Relaxed structures from a DFT study of SiHCH3 adsorbed on Si-terminated NbSi2(10-12)

They can include metastable forms and reference structures, such as a clean host or a free molecule. Learned potentials proposed many of the starting structures, and made any amorphous part.

A slab (CH4Nb27Si61), relaxed in rev-vdW-DF2 with the first 45 atoms held:
93
Lattice="14.3393 0 0 -4.658 10.7008 0 0 0 25" pbc="T T F"
Si 10.837 1.617 6
Si 6.56 2.243 6.037
Si -0.275 5.184 6
Si 9.787 5.81 6.037
Si 2.952 8.751 6
Si -1.325 9.377 6.037
Si 13.782 0.504 6.487
Si 2.67 4.071 6.487
Si 5.897 7.638 6.487
Nb 8.364 0.541 6.881
Si 4.105 1.081 6.863
Nb 11.592 4.108 6.881
Si 7.332 4.648 6.863
Nb 0.479 7.674 6.881
Si 10.559 8.215 6.863
Nb 0.284 2.986 7.313
Nb 3.511 6.553 7.313
Nb 6.738 10.12 7.313
Nb 1.702 0.082 7.744
Nb 4.929 3.648 7.744
Nb 8.156 7.215 7.744
Si 9.119 3.031 7.763
Si -1.993 6.598 7.763
Si 1.234 10.165 7.763
Si 12.238 1.901 8.138
Si 1.126 5.468 8.138
Si 4.353 9.035 8.138
Si 6.803 2.023 8.588
Si 2.526 2.649 8.626
Si 10.03 5.59 8.588
Si 5.753 6.216 8.626
Si -1.082 9.157 8.588
Si 8.981 9.783 8.626
Si 9.748 0.911 9.076
Si -1.364 4.478 9.076
Si 1.863 8.045 9.076
Nb 4.331 0.947 9.47
Si 0.071 1.487 9.451
Nb 7.558 4.514 9.47
Si 3.298 5.054 9.451
Nb 10.785 8.081 9.47
Si 6.525 8.621 9.451
Nb 10.589 3.393 9.901
Nb -0.523 6.96 9.901
Nb 2.704 10.526 9.901
Nb 12.007 0.493 10.305
Si 5.094 3.424 10.318
Nb 0.89 4.063 10.309
Si 8.313 6.993 10.322
Nb 4.123 7.624 10.313
Si -2.81 10.557 10.315
Si 8.217 2.313 10.706
Si 11.436 5.872 10.708
Si 0.327 9.432 10.748
Si 2.728 2.442 11.22
Si 12.837 3.058 11.176
Si 1.732 6.628 11.16
Si 9.183 9.569 11.25
Si 4.955 10.193 11.163
Si 5.958 6 11.251
Si 5.695 1.321 11.734
Si 8.926 4.9 11.714
Si -2.171 8.47 11.675
Nb 0.311 1.375 12.03
Nb 3.546 4.954 12.04
Nb 6.767 8.515 12.038
Si 10.466 1.893 12.203
Si -0.619 5.423 12.195
Si 2.567 9.028 12.183
Nb 3.327 0.225 12.447
Nb 6.581 3.771 12.411
Nb 9.813 7.351 12.418
Nb 7.988 0.9 12.846
Si 12.269 0.217 12.943
Si 1.188 3.751 12.95
Nb 11.185 4.422 12.855
Nb 0.075 7.994 12.924
Si 4.385 7.388 12.95
Si 4.162 2.673 13.199
Si 7.406 6.207 13.218
Si -3.662 9.776 13.233
Si 1.736 6.156 13.544
Si -2.233 6.759 13.487
Si 12.791 2.574 13.573
Si 8.916 3.292 13.596
Si 4.969 9.771 13.56
Si 1.18 10.459 13.684
H -0.564 8.245 14.73
Si -0.847 9.846 14.703
C -1.115 10.067 16.55
H 3.412 0.433 16.776
H -2.028 9.53 16.848
H -0.266 9.672 17.125

A slab (CH4Nb27Si61), relaxed in rev-vdW-DF2 with the first 45 atoms held:
93
Lattice="14.3393 0 0 -4.658 10.7008 0 0 0 25" pbc="T T F"
Si 10.837 1.617 6
Si 6.56 2.243 6.037
Si -0.275 5.184 6
Si 9.787 5.81 6.037
Si 2.952 8.751 6
Si -1.325 9.377 6.037
Si 13.782 0.504 6.487
Si 2.67 4.071 6.487
Si 5.897 7.638 6.487
Nb 8.364 0.541 6.881
Si 4.105 1.081 6.863
Nb 11.592 4.108 6.881
Si 7.332 4.648 6.863
Nb 0.479 7.674 6.881
Si 10.559 8.215 6.863
Nb 0.284 2.986 7.313
Nb 3.511 6.553 7.313
Nb 6.738 10.12 7.313
Nb 1.702 0.082 7.744
Nb 4.929 3.648 7.744
Nb 8.156 7.215 7.744
Si 9.119 3.031 7.763
Si -1.993 6.598 7.763
Si 1.234 10.165 7.763
Si 12.238 1.901 8.138
Si 1.126 5.468 8.138
Si 4.353 9.035 8.138
Si 6.803 2.023 8.588
Si 2.526 2.649 8.626
Si 10.03 5.59 8.588
Si 5.753 6.216 8.626
Si -1.082 9.157 8.588
Si 8.981 9.783 8.626
Si 9.748 0.911 9.076
Si -1.364 4.478 9.076
Si 1.863 8.045 9.076
Nb 4.331 0.947 9.47
Si 0.071 1.487 9.451
Nb 7.558 4.514 9.47
Si 3.298 5.054 9.451
Nb 10.785 8.081 9.47
Si 6.525 8.621 9.451
Nb 10.589 3.393 9.901
Nb -0.523 6.96 9.901
Nb 2.704 10.526 9.901
Nb 12.004 0.504 10.313
Si 5.085 3.431 10.32
Nb 0.894 4.059 10.309
Si 8.304 6.99 10.318
Nb 4.12 7.63 10.312
Si -2.799 10.566 10.332
Si 8.218 2.31 10.709
Si 11.442 5.861 10.71
Si 0.335 9.437 10.741
Si 12.834 3.072 11.186
Si 1.732 6.621 11.155
Si 9.17 9.568 11.225
Si 4.95 10.199 11.17
Si 2.725 2.431 11.262
Si 5.951 6.001 11.253
Si -2.149 8.44 11.63
Si 5.715 1.336 11.678
Si 8.936 4.904 11.713
Nb 0.304 1.383 12.033
Nb 3.539 4.94 12.044
Nb 6.765 8.519 12.037
Si 10.457 1.908 12.213
Si -0.644 5.476 12.227
Si 2.567 9.039 12.215
Nb 6.586 3.775 12.403
Nb 9.801 7.362 12.399
Nb 3.343 0.183 12.493
Nb 7.972 0.89 12.863
Si 1.141 3.775 12.948
Nb 11.193 4.464 12.875
Si 4.379 7.387 12.942
Nb 0.109 8.022 12.928
Si 12.242 0.233 12.954
Si 4.211 2.64 13.211
Si 7.413 6.207 13.207
Si -3.652 9.806 13.191
Si 1.743 6.147 13.544
Si 12.779 2.586 13.584
Si 8.917 3.301 13.607
Si -2.296 6.888 13.596
Si 4.951 9.763 13.573
Si 1.056 10.549 13.629
Si -1.541 9.122 14.57
H 0.048 8.498 14.773
C -1.748 9.432 16.417
H -2.748 9.837 16.623
H -0.996 10.164 16.748
H -1.61 8.502 16.986

A slab (CH4Nb27Si61), relaxed in rev-vdW-DF2 with the first 45 atoms held:
93
Lattice="14.3393 0 0 -4.658 10.7008 0 0 0 25" pbc="T T F"
Si 10.837 1.617 6
Si 6.56 2.243 6.037
Si -0.275 5.184 6
Si 9.787 5.81 6.037
Si 2.952 8.751 6
Si -1.325 9.377 6.037
Si 13.782 0.504 6.487
Si 2.67 4.071 6.487
Si 5.897 7.638 6.487
Nb 8.364 0.541 6.881
Si 4.105 1.081 6.863
Nb 11.592 4.108 6.881
Si 7.332 4.648 6.863
Nb 0.479 7.674 6.881
Si 10.559 8.215 6.863
Nb 0.284 2.986 7.313
Nb 3.511 6.553 7.313
Nb 6.738 10.12 7.313
Nb 1.702 0.082 7.744
Nb 4.929 3.648 7.744
Nb 8.156 7.215 7.744
Si 9.119 3.031 7.763
Si -1.993 6.598 7.763
Si 1.234 10.165 7.763
Si 12.238 1.901 8.138
Si 1.126 5.468 8.138
Si 4.353 9.035 8.138
Si 6.803 2.023 8.588
Si 2.526 2.649 8.626
Si 10.03 5.59 8.588
Si 5.753 6.216 8.626
Si -1.082 9.157 8.588
Si 8.981 9.783 8.626
Si 9.748 0.911 9.076
Si -1.364 4.478 9.076
Si 1.863 8.045 9.076
Nb 4.331 0.947 9.47
Si 0.071 1.487 9.451
Nb 7.558 4.514 9.47
Si 3.298 5.054 9.451
Nb 10.785 8.081 9.47
Si 6.525 8.621 9.451
Nb 10.589 3.393 9.901
Nb -0.523 6.96 9.901
Nb 2.704 10.526 9.901
Nb 12.005 0.492 10.312
Si 5.078 3.435 10.327
Nb 0.893 4.064 10.307
Si 8.319 6.989 10.327
Nb 4.119 7.627 10.309
Si -2.808 10.554 10.317
Si 8.218 2.302 10.729
Si 11.449 5.871 10.709
Si 0.335 9.431 10.709
Si 2.726 2.426 11.223
Si 12.841 3.068 11.173
Si 5.927 5.977 11.233
Si 1.721 6.627 11.181
Si 4.956 10.187 11.162
Si 9.181 9.56 11.253
Si 5.709 1.325 11.632
Si 8.946 4.861 11.733
Si -2.176 8.46 11.709
Nb 0.315 1.379 12.034
Nb 3.531 4.947 12.043
Nb 6.755 8.523 12.04
Si 10.481 1.875 12.163
Si -0.645 5.464 12.214
Si 2.598 9.024 12.229
Nb 3.35 0.215 12.391
Nb 9.824 7.33 12.413
Nb 6.59 3.756 12.479
Nb 7.941 0.904 12.897
Si 1.146 3.791 12.949
Nb 11.211 4.452 12.865
Nb 0.079 8.012 12.871
Si 12.279 0.243 12.951
Si 4.386 7.344 12.958
Si 7.441 6.266 13.127
Si 4.183 2.651 13.24
Si -3.689 9.777 13.208
Si 0.994 10.413 13.545
Si 12.847 2.616 13.574
Si 9.054 3.213 13.632
Si 1.685 6.161 13.581
Si -2.177 6.862 13.608
Si 4.921 9.744 13.567
H 6.557 3.878 14.384
Si 6.249 2.19 14.539
C 6.17 2.267 16.419
H 5.438 3.02 16.744
H 5.883 1.286 16.824
H 7.16 2.535 16.818

A slab (CH4Nb27Si61), relaxed in rev-vdW-DF2 with the first 45 atoms held:
93
Lattice="14.3393 0 0 -4.658 10.7008 0 0 0 25" pbc="T T F"
Si 10.837 1.617 6
Si 6.56 2.243 6.037
Si -0.275 5.184 6
Si 9.787 5.81 6.037
Si 2.952 8.751 6
Si -1.325 9.377 6.037
Si 13.782 0.504 6.487
Si 2.67 4.071 6.487
Si 5.897 7.638 6.487
Nb 8.364 0.541 6.881
Si 4.105 1.081 6.863
Nb 11.592 4.108 6.881
Si 7.332 4.648 6.863
Nb 0.479 7.674 6.881
Si 10.559 8.215 6.863
Nb 0.284 2.986 7.313
Nb 3.511 6.553 7.313
Nb 6.738 10.12 7.313
Nb 1.702 0.082 7.744
Nb 4.929 3.648 7.744
Nb 8.156 7.215 7.744
Si 9.119 3.031 7.763
Si -1.993 6.598 7.763
Si 1.234 10.165 7.763
Si 12.238 1.901 8.138
Si 1.126 5.468 8.138
Si 4.353 9.035 8.138
Si 6.803 2.023 8.588
Si 2.526 2.649 8.626
Si 10.03 5.59 8.588
Si 5.753 6.216 8.626
Si -1.082 9.157 8.588
Si 8.981 9.783 8.626
Si 9.748 0.911 9.076
Si -1.364 4.478 9.076
Si 1.863 8.045 9.076
Nb 4.331 0.947 9.47
Si 0.071 1.487 9.451
Nb 7.558 4.514 9.47
Si 3.298 5.054 9.451
Nb 10.785 8.081 9.47
Si 6.525 8.621 9.451
Nb 10.589 3.393 9.901
Nb -0.523 6.96 9.901
Nb 2.704 10.526 9.901
Nb 12.013 0.487 10.332
Si 5.08 3.422 10.323
Nb 0.893 4.055 10.309
Si 8.308 6.996 10.333
Nb 4.108 7.623 10.3
Si -2.786 10.567 10.319
Si 8.224 2.305 10.714
Si 11.451 5.867 10.713
Si 0.33 9.439 10.712
Si 12.824 3.07 11.189
Si 5.945 5.984 11.202
Si 1.719 6.626 11.175
Si 9.246 9.567 11.168
Si 4.954 10.202 11.188
Si 2.732 2.429 11.261
Si 5.707 1.326 11.708
Si 8.921 4.899 11.733
Si -2.2 8.444 11.749
Nb 0.307 1.403 12.028
Nb 3.533 4.947 12.036
Nb 6.786 8.513 12.088
Si 10.452 1.891 12.216
Si -0.644 5.46 12.202
Si 2.576 9.03 12.197
Nb 3.356 0.197 12.42
Nb 6.572 3.764 12.413
Nb 9.792 7.342 12.45
Nb 7.965 0.873 12.865
Si 1.151 3.801 12.947
Nb 11.192 4.444 12.864
Si 4.391 7.341 12.931
Nb 0.074 8.015 12.864
Si 12.313 0.298 12.953
Si 4.198 2.626 13.221
Si 7.275 6.179 13.231
Si -3.747 9.862 13.226
Si 12.812 2.622 13.607
Si 8.926 3.264 13.602
Si 1.69 6.163 13.571
Si -2.164 6.814 13.609
Si 4.876 9.691 13.591
Si 1.033 10.415 13.59
Si 8.506 8.798 14.133
H 9.297 7.271 14.302
C 8.143 8.964 15.972
H 7.59 9.893 16.169
H 7.534 8.112 16.308
H 9.082 8.976 16.544

A slab (CH4Nb27Si61), relaxed in rev-vdW-DF2 with the first 45 atoms held:
93
Lattice="14.3393 0 0 -4.658 10.7008 0 0 0 25" pbc="T T F"
Si 10.837 1.617 6
Si 6.56 2.243 6.037
Si -0.275 5.184 6
Si 9.787 5.81 6.037
Si 2.952 8.751 6
Si -1.325 9.377 6.037
Si 13.782 0.504 6.487
Si 2.67 4.071 6.487
Si 5.897 7.638 6.487
Nb 8.364 0.541 6.881
Si 4.105 1.081 6.863
Nb 11.592 4.108 6.881
Si 7.332 4.648 6.863
Nb 0.479 7.674 6.881
Si 10.559 8.215 6.863
Nb 0.284 2.986 7.313
Nb 3.511 6.553 7.313
Nb 6.738 10.12 7.313
Nb 1.702 0.082 7.744
Nb 4.929 3.648 7.744
Nb 8.156 7.215 7.744
Si 9.119 3.031 7.763
Si -1.993 6.598 7.763
Si 1.234 10.165 7.763
Si 12.238 1.901 8.138
Si 1.126 5.468 8.138
Si 4.353 9.035 8.138
Si 6.803 2.023 8.588
Si 2.526 2.649 8.626
Si 10.03 5.59 8.588
Si 5.753 6.216 8.626
Si -1.082 9.157 8.588
Si 8.981 9.783 8.626
Si 9.748 0.911 9.076
Si -1.364 4.478 9.076
Si 1.863 8.045 9.076
Nb 4.331 0.947 9.47
Si 0.071 1.487 9.451
Nb 7.558 4.514 9.47
Si 3.298 5.054 9.451
Nb 10.785 8.081 9.47
Si 6.525 8.621 9.451
Nb 10.589 3.393 9.901
Nb -0.523 6.96 9.901
Nb 2.704 10.526 9.901
Nb 12.007 0.482 10.297
Si 5.081 3.424 10.322
Nb 0.888 4.062 10.306
Si 8.32 7.003 10.312
Nb 4.129 7.625 10.313
Si -2.8 10.559 10.319
Si 8.213 2.29 10.706
Si 11.445 5.87 10.706
Si 0.335 9.439 10.708
Si 2.714 2.418 11.217
Si 12.841 3.063 11.173
Si 1.723 6.641 11.18
Si 9.182 9.567 11.249
Si 4.945 10.198 11.175
Si 5.958 5.987 11.306
Si 5.7 1.327 11.713
Si 8.906 4.89 11.746
Si -2.166 8.467 11.705
Nb 0.31 1.379 12.039
Nb 3.523 4.947 12.03
Nb 6.76 8.538 12.025
Si 10.496 1.878 12.186
Si -0.645 5.46 12.204
Si 2.567 9.016 12.205
Nb 3.361 0.2 12.402
Nb 9.835 7.341 12.382
Nb 6.549 3.744 12.463
Si 12.279 0.217 12.938
Nb 7.969 0.884 12.857
Si 1.157 3.785 12.945
Nb 11.199 4.452 12.853
Nb 0.082 8.02 12.862
Si 4.374 7.359 12.956
Si 4.105 2.631 13.203
Si -3.682 9.768 13.205
Si 7.507 6.367 13.268
Si 12.811 2.6 13.564
Si 8.943 3.251 13.641
Si 1.663 6.14 13.574
Si -2.184 6.849 13.587
Si 4.929 9.744 13.575
Si 1.052 10.419 13.605
H 6.07 3.896 14.38
Si 7.433 4.653 14.821
C 7.162 4.684 16.678
H 6.225 5.209 16.908
H 7.099 3.655 17.061
H 7.995 5.201 17.173

A slab (CH4Nb27Si61), relaxed in rev-vdW-DF2 with the first 45 atoms held:
93
Lattice="14.3393 0 0 -4.658 10.7008 0 0 0 25" pbc="T T F"
Si 10.837 1.617 6
Si 6.56 2.243 6.037
Si -0.275 5.184 6
Si 9.787 5.81 6.037
Si 2.952 8.751 6
Si -1.325 9.377 6.037
Si 13.782 0.504 6.487
Si 2.67 4.071 6.487
Si 5.897 7.638 6.487
Nb 8.364 0.541 6.881
Si 4.105 1.081 6.863
Nb 11.592 4.108 6.881
Si 7.332 4.648 6.863
Nb 0.479 7.674 6.881
Si 10.559 8.215 6.863
Nb 0.284 2.986 7.313
Nb 3.511 6.553 7.313
Nb 6.738 10.12 7.313
Nb 1.702 0.082 7.744
Nb 4.929 3.648 7.744
Nb 8.156 7.215 7.744
Si 9.119 3.031 7.763
Si -1.993 6.598 7.763
Si 1.234 10.165 7.763
Si 12.238 1.901 8.138
Si 1.126 5.468 8.138
Si 4.353 9.035 8.138
Si 6.803 2.023 8.588
Si 2.526 2.649 8.626
Si 10.03 5.59 8.588
Si 5.753 6.216 8.626
Si -1.082 9.157 8.588
Si 8.981 9.783 8.626
Si 9.748 0.911 9.076
Si -1.364 4.478 9.076
Si 1.863 8.045 9.076
Nb 4.331 0.947 9.47
Si 0.071 1.487 9.451
Nb 7.558 4.514 9.47
Si 3.298 5.054 9.451
Nb 10.785 8.081 9.47
Si 6.525 8.621 9.451
Nb 10.589 3.393 9.901
Nb -0.523 6.96 9.901
Nb 2.704 10.526 9.901
Nb 11.993 0.489 10.3
Si 5.099 3.433 10.319
Nb 0.901 4.054 10.332
Si 8.307 6.989 10.323
Nb 4.12 7.622 10.309
Si -2.804 10.563 10.334
Si 8.215 2.305 10.712
Si 11.451 5.872 10.714
Si 0.339 9.434 10.713
Si 2.792 2.433 11.168
Si 12.839 3.068 11.188
Si 1.711 6.637 11.189
Si 9.172 9.551 11.202
Si 4.946 10.193 11.175
Si 5.959 5.996 11.261
Si 5.685 1.31 11.749
Si 8.934 4.893 11.708
Si -2.191 8.467 11.733
Nb 3.534 4.97 12.029
Nb 6.76 8.514 12.036
Nb 0.332 1.379 12.088
Si 10.46 1.896 12.197
Si -0.66 5.458 12.216
Si 2.583 9.027 12.202
Nb 6.583 3.764 12.42
Nb 9.799 7.331 12.413
Nb 3.338 0.208 12.45
Si 12.275 0.207 12.931
Nb 7.959 0.881 12.864
Nb 11.192 4.44 12.865
Si 4.378 7.368 12.947
Nb 0.08 8.011 12.864
Si 1.201 3.866 12.953
Si 4.138 2.728 13.226
Si 7.425 6.193 13.221
Si -3.838 9.746 13.231
Si 12.76 2.557 13.591
Si 8.918 3.281 13.59
Si 1.7 6.189 13.607
Si -2.186 6.831 13.602
Si 4.917 9.73 13.57
Si 1.063 10.381 13.609
Si 2.05 1.663 14.133
H 2.843 0.139 14.303
C 1.687 1.831 15.972
H 1.121 2.754 16.166
H 1.086 0.973 16.311
H 2.625 1.855 16.545
